Relaxed structures from a DFT study of interstitial C at the coincidence interface of RuAl(110) with Si-terminated 3C-SiC(111)

They can include metastable forms and reference structures, such as a clean host or a free molecule. Learned potentials proposed many of the starting structures, and made any amorphous part.

A periodic cell (Al78C81Ru78Si80), relaxed in r2SCAN with the first 66 atoms held:
317
Lattice="-8.9482 8.4365 0 -5.9655 -12.6547 0 -0.5415 -0.1772 22.9711" pbc="T T T"
Si -8.289 -10.577 20.204
Si -5.266 -9.76 20.234
Si -10.53 -8.459 20.198
Si -4.512 -6.818 20.2
Si -12.781 -6.377 20.186
Si -9.772 -5.571 20.23
Si -6.78 -4.674 20.187
Si -14.988 -4.277 20.176
Si -3.815 -3.89 20.176
Si -11.979 -3.455 20.225
Si -9.026 -2.583 20.207
Si -6.049 -1.75 20.206
Si -3.044 -0.958 20.249
Si -11.249 -0.465 20.199
Si -8.294 0.38 20.213
Si -5.274 1.254 20.211
Si -10.504 2.497 20.154
Si -7.533 3.328 20.23
Si -9.776 5.386 20.202
Si -7.515 -7.658 20.253
C -7.003 -9.369 20.807
C -9.242 -7.257 20.842
C -3.278 -5.556 20.793
C -11.516 -5.171 20.834
C -8.513 -4.281 20.769
C -5.529 -3.414 20.829
C -2.553 -2.675 20.818
C -10.742 -2.168 20.755
C -12.961 -0.067 20.777
C -10.011 0.809 20.804
C -7.011 1.589 20.839
C -9.258 3.713 20.79
C -6.299 4.602 20.774
C -8.579 6.693 20.828
C -6.235 -6.356 20.936
C -13.73 -3.068 20.883
C -7.768 -1.312 20.882
C -4.812 -0.457 20.858
C -1.851 0.372 20.894
C -4.04 2.533 20.858
Ru -6.372 -0.106 22.499
Ru -6.388 -4.475 22.636
Ru -15.377 -4.432 22.608
Ru -3.488 -0.151 22.619
Ru -9.481 -8.559 22.699
Ru -6.478 -8.618 22.744
Ru -3.326 -4.41 22.695
Ru -9.369 -4.341 22.678
Ru -9.439 -0.077 22.74
Al -11.008 1.851 22.734
Al -10.937 -6.439 22.801
Ru -12.351 -4.352 22.76
Al -4.968 -2.362 22.795
Al -2.024 -2.256 22.817
Al -10.909 -2.214 22.808
Al -7.884 -2.237 22.832
Al -7.847 1.945 22.787
Ru -6.439 4.141 22.818
Al -7.944 6.161 22.79
Al -7.885 -10.7 22.891
Al -7.975 -6.51 22.857
Al -4.991 -6.472 22.894
Al -13.923 -2.303 22.874
Ru -12.575 -0.149 22.872
Al -4.851 2.02 22.853
Ru -9.382 3.953 22.886
Al -7.366 -4.186 1.827
Al -4.386 -4.205 1.834
Ru -8.866 -2.088 1.85
Ru -5.876 -2.087 1.831
Al -7.367 0.027 1.849
Al -4.416 0.018 1.846
Ru -5.873 2.128 1.849
Ru -8.898 2.182 1.814
Ru -8.883 6.32 1.832
Ru -5.903 -10.55 1.907
Al -10.317 -8.412 1.901
Al -7.414 -8.411 1.857
Ru -11.857 -6.305 1.893
Ru -8.897 -6.272 1.883
Ru -5.915 -6.306 1.927
Al -13.359 -4.204 1.894
Al -10.402 -4.171 1.904
Ru -11.873 -2.064 1.883
Ru -2.93 -2.065 1.86
Al -10.331 0.018 1.9
Al -1.394 -0.001 1.885
Ru -11.864 2.104 1.898
Ru -2.892 2.095 1.902
Al -4.474 -8.423 1.981
Al -7.35 4.247 1.985
Al -10.452 4.254 1.951
Ru -5.889 0.015 3.948
Al -7.365 -10.55 4.03
Ru -8.86 -8.431 3.982
Ru -5.927 -8.429 4.009
Al -10.367 -6.309 4.002
Al -7.404 -6.302 3.999
Al -4.4 -6.319 4.032
Ru -14.838 -4.219 3.99
Ru -11.877 -4.206 3.988
Ru -8.878 -4.191 3.956
Ru -5.882 -4.195 3.954
Ru -2.938 -4.205 4.001
Al -13.359 -2.089 4.032
Al -10.38 -2.08 3.977
Al -7.381 -2.086 3.965
Al -4.387 -2.088 3.991
Al -1.425 -2.1 3.999
Ru -11.861 0.021 4.009
Ru -8.865 0.033 3.954
Ru -2.903 0.005 3.982
Al -10.368 2.129 4.003
Al -7.397 2.134 3.958
Al -4.397 2.117 3.998
Ru -8.898 4.236 3.997
Ru -5.872 4.232 3.987
Al -7.401 6.332 3.989
Al -10.367 -4.201 6.05
Al -7.396 -4.194 6.031
Al -10.359 -8.427 6.069
Al -7.379 -8.438 6.103
Al -4.429 -8.413 6.086
Ru -11.877 -6.302 6.092
Ru -8.868 -6.314 6.093
Ru -5.918 -6.313 6.116
Al -13.365 -4.196 6.106
Al -4.392 -4.212 6.11
Ru -8.903 -2.084 6.061
Ru -5.881 -2.105 6.068
Al -10.342 0.039 6.055
Al -7.382 0.017 6.053
Al -4.392 0.001 6.059
Al -1.413 -0.004 6.106
Ru -8.861 2.149 6.101
Ru -5.908 2.123 6.07
Ru -2.896 2.096 6.106
Al -10.385 4.233 6.122
Al -7.384 4.238 6.055
Ru -8.876 6.332 6.135
Ru -5.887 -10.539 6.164
Ru -11.857 -2.065 6.152
Ru -2.896 -2.112 6.15
Ru -11.852 2.132 6.153
Al -10.35 -6.321 8.145
Ru -8.877 -4.219 8.128
Al -7.412 -2.086 8.057
Ru -5.865 0.003 8.135
Al -4.429 2.121 8.097
Ru -5.916 4.258 8.145
Al -7.392 -10.561 8.249
Ru -8.866 -8.441 8.162
Al -4.476 -6.267 8.202
Ru -14.853 -4.242 8.243
Ru -11.829 -4.191 8.173
Ru -5.943 -4.234 8.164
Al -10.334 -2.093 8.239
Al -4.413 -2.125 8.208
Ru -8.875 0.045 8.174
Ru -2.929 -0.034 8.23
Ru -11.849 0.063 8.246
Al -7.361 2.136 8.222
Al -10.258 2.19 8.215
Ru -8.844 4.276 8.224
Ru -5.884 -8.397 8.253
Al -7.414 -6.346 8.256
Ru -2.908 -4.19 8.323
Al -13.345 -2.11 8.286
Al -1.414 -2.096 8.312
Al -7.374 6.381 8.276
C -11.856 1.328 9.591
Al -10.395 -8.415 10.098
Al -7.439 -8.521 10.195
Al -7.49 -4.264 10.169
Al -13.235 -4.128 10.182
Al -10.289 -4.083 10.194
Al -4.648 -4.081 10.168
Ru -6.056 -2.065 10.224
Al -7.29 0.107 10.168
Al -10.156 4.303 10.237
Al -7.322 4.269 10.204
Al -4.536 -8.502 10.333
Ru -8.734 -2.093 10.309
Al -4.446 -0.135 10.262
Al -10.216 -0.045 10.257
Al -1.506 0.016 10.255
Ru -5.719 2.098 10.317
Ru -3.014 2.091 10.341
Ru -5.902 -10.597 10.39
Ru -11.795 -6.298 10.35
Ru -9.036 -6.308 10.372
Ru -11.805 -2.046 10.445
Ru -8.771 2.1 10.538
Ru -8.809 6.53 10.782
Ru -6.077 -6.324 10.88
Ru -3.064 -5.838 10.888
Ru -2.903 -2.312 10.863
Si -8.302 -10.54 12.6
Si -5.381 -9.78 12.602
Si -12.737 -6.378 12.555
Si -9.754 -5.509 12.577
Si -15.011 -4.175 12.615
Si -12.001 -3.288 12.614
Si -9.049 -2.534 12.635
Si -6.083 -1.663 12.565
Si -11.326 -0.587 12.63
Si -5.36 1.329 12.618
Si -10.387 2.444 12.625
Si -7.621 3.254 12.618
Si -10.576 -8.494 12.668
Si -7.597 -7.585 12.662
Si -4.537 -6.819 12.687
Si -6.799 -4.627 12.687
Si -3.861 -3.785 12.683
Si -3.127 -0.776 12.701
Si -8.336 0.491 12.656
Si -9.808 5.449 12.685
C -6.306 -6.348 13.231
C -3.291 -5.501 13.22
C -11.514 -5.055 13.195
C -2.591 -2.52 13.225
C -8.524 6.736 13.175
C -7.081 -9.277 13.297
C -9.323 -7.208 13.291
C -8.533 -4.238 13.29
C -5.566 -3.372 13.296
C -13.75 -2.985 13.321
C -7.8 -1.242 13.273
C -4.851 -0.391 13.281
C -13.045 -0.075 13.277
C -1.829 0.422 13.291
C -10.085 0.748 13.312
C -4.07 2.512 13.341
C -9.307 3.785 13.337
C -6.353 4.58 13.252
C -10.736 -2.164 13.407
C -7.064 1.656 13.386
Si -3.306 -5.527 15.142
Si -11.522 -5.088 15.123
Si -8.54 6.713 15.137
Si -7.066 -9.297 15.18
Si -9.298 -7.208 15.184
Si -6.297 -6.366 15.176
Si -8.54 -4.244 15.173
Si -5.566 -3.392 15.175
Si -13.762 -2.985 15.183
Si -2.599 -2.544 15.172
Si -10.764 -2.152 15.233
Si -7.801 -1.273 15.169
Si -4.833 -0.418 15.171
Si -13.024 -0.056 15.172
Si -1.833 0.409 15.178
Si -10.05 0.781 15.187
Si -7.054 1.66 15.221
Si -4.066 2.509 15.207
Si -9.299 3.765 15.195
Si -6.322 4.595 15.152
C -6.551 -10.994 15.801
C -8.783 -8.885 15.833
C -5.802 -8.053 15.799
C -11.039 -6.782 15.77
C -8.031 -5.947 15.785
C -5.046 -5.103 15.756
C -13.265 -4.69 15.767
C -10.272 -3.856 15.82
C -7.291 -2.979 15.796
C -4.318 -2.124 15.786
C -12.513 -1.735 15.819
C -1.33 -1.304 15.765
C -9.521 -0.886 15.834
C -6.549 -0.031 15.833
C -3.562 0.808 15.819
C -11.784 1.223 15.78
C -8.806 2.066 15.807
C -5.804 2.925 15.822
C -11.043 4.193 15.77
C -8.049 5.028 15.783
Si -6.547 -10.997 17.688
Si -8.78 -8.885 17.714
Si -5.793 -8.064 17.703
Si -11.032 -6.79 17.674
Si -8.029 -5.956 17.692
Si -5.048 -5.113 17.663
Si -13.26 -4.689 17.669
Si -10.272 -3.852 17.706
Si -7.289 -2.988 17.684
Si -4.313 -2.146 17.686
Si -12.505 -1.735 17.7
Si -1.33 -1.318 17.683
Si -9.521 -0.884 17.7
Si -6.545 -0.031 17.709
Si -3.561 0.806 17.705
Si -11.77 1.212 17.673
Si -8.785 2.059 17.688
Si -5.798 2.926 17.695
Si -11.034 4.176 17.67
Si -8.042 5.011 17.682
C -8.278 -10.592 18.323
C -5.286 -9.766 18.323
C -10.517 -8.469 18.303
C -7.512 -7.631 18.342
C -4.551 -6.795 18.305
C -12.774 -6.375 18.295
C -9.77 -5.549 18.321
C -6.774 -4.692 18.291
C -15.005 -4.263 18.292
C -3.817 -3.844 18.281
C -12.016 -3.44 18.314
C -9.009 -2.58 18.315
C -6.039 -1.728 18.321
C -3.064 -0.896 18.336
C -11.255 -0.469 18.295
C -8.277 0.372 18.325
C -5.286 1.234 18.327
C -10.525 2.478 18.275
C -7.533 3.314 18.313
C -9.778 5.427 18.294

A slab (Al78C81Ru78Si80, net moment 10 μB), relaxed in r2SCAN with the first 66 atoms held:
317
Lattice="-8.9482 8.4365 0 -5.9655 -12.6547 0 0 0 33.66" pbc="T T F"
Si -3.815 -3.89 14.043
Si -0.074 -0.059 14.044
Si -10.504 2.497 14.022
Si -5.266 -9.76 14.102
Si -7.515 -7.658 14.121
Si -4.512 -6.818 14.068
Si -9.772 -5.571 14.098
Si -6.78 -4.674 14.054
Si -11.979 -3.455 14.092
Si -9.026 -2.583 14.074
Si -6.049 -1.75 14.074
Si -3.044 -0.958 14.117
Si -11.249 -0.465 14.066
Si -8.294 0.38 14.081
Si -5.274 1.254 14.079
Si -2.323 2.077 14.072
Si -7.533 3.328 14.097
Si -4.564 4.195 14.066
Si -9.776 5.386 14.07
Si -6.815 6.277 14.053
C -4.012 -8.504 14.644
C -8.513 -4.281 14.636
C -10.742 -2.168 14.622
C -6.299 4.602 14.642
C -7.003 -9.369 14.675
C -9.242 -7.257 14.709
C -3.278 -5.556 14.661
C -11.516 -5.171 14.701
C -5.529 -3.414 14.696
C -2.553 -2.675 14.686
C -7.768 -1.312 14.749
C -4.812 -0.457 14.726
C -10.011 0.809 14.672
C -7.011 1.589 14.706
C -4.04 2.533 14.726
C -9.258 3.713 14.658
C -8.579 6.693 14.696
C -6.235 -6.356 14.803
C -13.73 -3.068 14.751
C -1.851 0.372 14.762
Ru -6.372 -0.106 16.366
Ru -6.388 -4.475 16.504
Ru -9.369 -4.341 16.546
Ru -3.488 -0.151 16.487
Ru -0.463 -0.214 16.475
Ru -9.481 -8.559 16.567
Ru -6.478 -8.618 16.611
Ru -12.351 -4.352 16.628
Ru -3.326 -4.41 16.563
Ru -9.439 -0.077 16.608
Al -11.008 1.851 16.601
Al -7.975 -6.51 16.725
Al -10.937 -6.439 16.668
Al -4.968 -2.362 16.663
Al -13.923 -2.303 16.742
Al -2.024 -2.256 16.685
Al -10.909 -2.214 16.676
Al -7.884 -2.237 16.699
Ru -12.575 -0.149 16.739
Al -7.847 1.945 16.654
Al -4.851 2.02 16.721
Ru -6.439 4.141 16.685
Al -7.944 6.161 16.658
Al -7.885 -10.7 16.758
Al -4.991 -6.472 16.762
Ru -9.382 3.953 16.754
Si -5.338 -9.701 6.504
Si -7.564 -7.611 6.519
Si -4.591 -6.765 6.51
Si -9.779 -5.51 6.52
Si -6.808 -4.666 6.521
Si -3.834 -3.812 6.505
Si -9.024 -2.555 6.514
Si -6.063 -1.706 6.511
Si -3.094 -0.865 6.515
Si -11.295 -0.419 6.507
Si -0.131 -0.042 6.513
Si -8.303 0.4 6.506
Si -5.321 1.243 6.514
Si -2.344 2.081 6.515
Si -10.543 2.509 6.501
Si -7.565 3.346 6.508
Si -4.574 4.193 6.519
Si -9.809 5.456 6.513
Si -6.838 6.286 6.514
Si -12.04 -3.395 6.851
C -7.062 -9.308 7.13
C -4.079 -8.464 7.121
C -9.297 -7.198 7.138
C -6.317 -6.358 7.139
C -3.332 -5.513 7.108
C -11.534 -5.098 7.105
C -8.546 -4.247 7.134
C -5.566 -3.402 7.125
C -13.78 -2.98 7.093
C -2.586 -2.557 7.128
C -10.781 -2.133 7.096
C -7.798 -1.291 7.132
C -4.82 -0.448 7.135
C -1.841 0.392 7.14
C -10.038 0.814 7.122
C -7.056 1.657 7.125
C -4.071 2.502 7.135
C -9.296 3.766 7.12
C -6.311 4.609 7.123
C -8.556 6.716 7.133
Si -7.054 -9.307 9.033
Si -4.072 -8.467 9.028
Si -9.287 -7.205 9.039
Si -6.307 -6.364 9.038
Si -3.326 -5.519 9.012
Si -8.535 -4.254 9.041
Si -5.557 -3.409 9.026
Si -2.583 -2.567 9.027
Si -7.787 -1.297 9.032
Si -4.814 -0.454 9.035
Si -1.84 0.384 9.038
Si -10.035 0.813 9.023
Si -7.051 1.653 9.026
Si -4.067 2.498 9.037
Si -9.293 3.757 9.02
Si -6.312 4.599 9.026
Si -8.555 6.705 9.037
Si -11.528 -5.102 9.066
Si -13.776 -2.983 9.06
Si -10.773 -2.138 9.063
C -6.555 -11.005 9.649
C -11.028 -6.79 9.648
C -5.056 -5.104 9.639
C -13.27 -4.681 9.648
C -2.078 -4.262 9.636
C -12.514 -1.73 9.646
C -9.524 -0.882 9.638
C -11.771 1.224 9.634
C -8.784 2.065 9.641
C -5.801 2.912 9.646
C -8.043 5.013 9.647
C -8.781 -8.895 9.661
C -5.801 -8.059 9.658
C -8.041 -5.947 9.662
C -10.274 -3.838 9.66
C -7.288 -2.992 9.652
C -4.313 -2.146 9.654
C -1.337 -1.307 9.659
C -6.545 -0.036 9.657
C -3.565 0.803 9.664
Si -5.049 -5.112 11.533
Si -2.075 -4.269 11.533
Si -9.524 -0.885 11.546
Si -11.764 1.212 11.535
Si -8.776 2.057 11.541
Si -5.797 2.916 11.546
Si -8.044 5.001 11.55
Si -6.545 -11.003 11.556
Si -8.778 -8.89 11.566
Si -5.79 -8.066 11.565
Si -11.029 -6.794 11.555
Si -8.032 -5.955 11.564
Si -13.264 -4.684 11.553
Si -10.27 -3.843 11.575
Si -7.284 -2.996 11.551
Si -4.31 -2.156 11.552
Si -12.502 -1.734 11.561
Si -1.335 -1.32 11.559
Si -6.543 -0.034 11.559
Si -3.561 0.801 11.564
C -3.81 -3.849 12.146
C -11.251 -0.473 12.144
C -10.515 2.471 12.134
C -5.283 -9.77 12.176
C -7.514 -7.635 12.196
C -4.548 -6.798 12.163
C -9.774 -5.544 12.182
C -6.776 -4.695 12.159
C -12.014 -3.436 12.172
C -9.008 -2.576 12.166
C -6.039 -1.73 12.176
C -3.068 -0.897 12.201
C -0.092 -0.045 12.161
C -8.276 0.367 12.167
C -5.286 1.23 12.178
C -2.311 2.06 12.175
C -7.527 3.307 12.17
C -4.55 4.177 12.154
C -9.775 5.423 12.16
C -6.809 6.278 12.155
Ru -6.448 -10.722 18.744
Al -7.958 -8.583 18.706
Ru -12.399 -6.478 18.741
Ru -3.459 -6.505 18.742
Ru -9.44 -6.445 18.728
Al -13.896 -4.378 18.742
Al -7.914 -4.359 18.678
Al -4.936 -4.379 18.679
Ru -9.408 -2.261 18.695
Ru -6.423 -2.258 18.671
Ru -12.411 -2.236 18.726
Ru -3.475 -2.238 18.698
Al -10.873 -0.156 18.744
Al -4.961 -0.154 18.697
Al -1.944 -0.174 18.729
Al -7.913 -0.147 18.703
Ru -3.437 1.927 18.741
Ru -9.438 2 18.666
Ru -6.419 1.953 18.694
Al -4.9 4.069 18.749
Ru -9.423 6.148 18.677
Al -5.022 -8.594 18.826
Ru -6.463 -6.477 18.766
Al -10.941 -4.346 18.76
Al -10.988 4.078 18.792
Al -7.884 4.073 18.831
Ru -9.409 -8.589 20.843
Al -10.91 -6.474 20.849
Ru -9.416 -4.359 20.834
Ru -6.439 -4.362 20.813
Ru -3.486 -4.369 20.842
Al -13.902 -2.259 20.846
Al -10.903 -2.253 20.822
Al -7.924 -2.254 20.817
Al -4.954 -2.255 20.828
Al -1.971 -2.267 20.822
Ru -3.458 -0.162 20.837
Ru -0.472 -0.167 20.837
Ru -9.411 -0.14 20.823
Ru -6.438 -0.15 20.815
Al -10.907 1.962 20.833
Al -7.94 1.963 20.806
Al -4.942 1.951 20.839
Ru -9.432 4.068 20.849
Al -7.932 6.165 20.833
Al -7.93 -10.716 20.858
Ru -6.475 -8.593 20.871
Al -7.949 -6.468 20.854
Al -4.956 -6.486 20.858
Ru -12.413 -4.372 20.854
Ru -12.403 -0.146 20.857
Ru -6.414 4.06 20.86
Al -10.907 -4.37 22.944
Al -7.927 -4.368 22.937
Al -4.962 -4.371 22.946
Ru -12.391 -2.258 22.94
Ru -9.421 -2.257 22.948
Ru -6.442 -2.259 22.949
Al -7.929 -0.152 22.936
Al -4.946 -0.153 22.948
Al -10.906 -0.146 22.941
Ru -6.453 1.956 22.935
Al -10.92 4.066 22.942
Al -7.931 4.071 22.943
Ru -6.44 -10.701 22.958
Al -7.942 -8.592 22.986
Al -4.96 -8.588 22.96
Ru -12.407 -6.477 22.955
Ru -9.422 -6.476 22.964
Ru -6.447 -6.479 22.965
Ru -3.457 -6.478 22.959
Al -13.908 -4.371 22.959
Ru -3.46 -2.264 22.952
Al -1.968 -0.153 22.958
Ru -9.418 1.96 22.951
Ru -3.46 1.954 22.954
Al -4.933 4.067 22.964
Ru -9.429 6.174 22.951
Al -7.933 -10.697 25.046
Ru -12.4 -4.372 25.04
Ru -9.423 -4.368 25.038
Ru -6.443 -4.367 25.041
Ru -3.458 -4.37 25.036
Al -13.859 -2.259 25.011
Ru -9.423 -0.151 25.033
Ru -6.446 -0.159 25.039
Ru -12.4 -0.143 25.042
Al -4.991 1.956 25.008
Ru -9.42 4.068 25.038
Ru -6.446 4.073 25.042
Ru -9.424 -8.602 25.087
Ru -6.445 -8.601 25.085
Al -10.911 -6.483 25.056
Al -7.935 -6.478 25.074
Al -4.958 -6.482 25.063
Al -10.915 -2.259 25.064
Al -7.936 -2.26 25.056
Al -4.945 -2.256 25.057
Al -1.967 -2.261 25.063
Ru -3.456 -0.14 25.074
Ru -0.48 -0.138 25.076
Al -10.908 1.96 25.057
Al -7.926 1.956 25.064
Al -7.938 6.184 25.051
Al -4.938 -8.553 27.149
Ru -12.408 -6.481 27.143
Ru -3.449 -6.471 27.145
Al -13.884 -4.385 27.143
Al -7.944 -4.367 27.13
Al -4.948 -4.37 27.127
Al -10.931 -4.344 27.129
Ru -6.447 -2.271 27.146
Al -10.916 -0.155 27.127
Al -7.93 -0.151 27.126
Al -4.961 -0.188 27.144
Ru -9.423 1.951 27.148
Al -7.916 4.041 27.13
Al -10.905 4.064 27.124
Al -4.966 4.078 27.149
Ru -6.443 -10.691 27.212
Al -7.94 -8.523 27.175
Ru -9.45 -6.453 27.163
Ru -6.438 -6.452 27.165
Ru -9.422 -2.254 27.152
Ru -3.461 -2.285 27.157
Ru -12.435 -2.25 27.152
Al -1.959 -0.215 27.161
Ru -6.414 1.942 27.154
Ru -3.455 1.95 27.21
Ru -9.401 6.151 27.155
C -7.933 -10.666 28.29
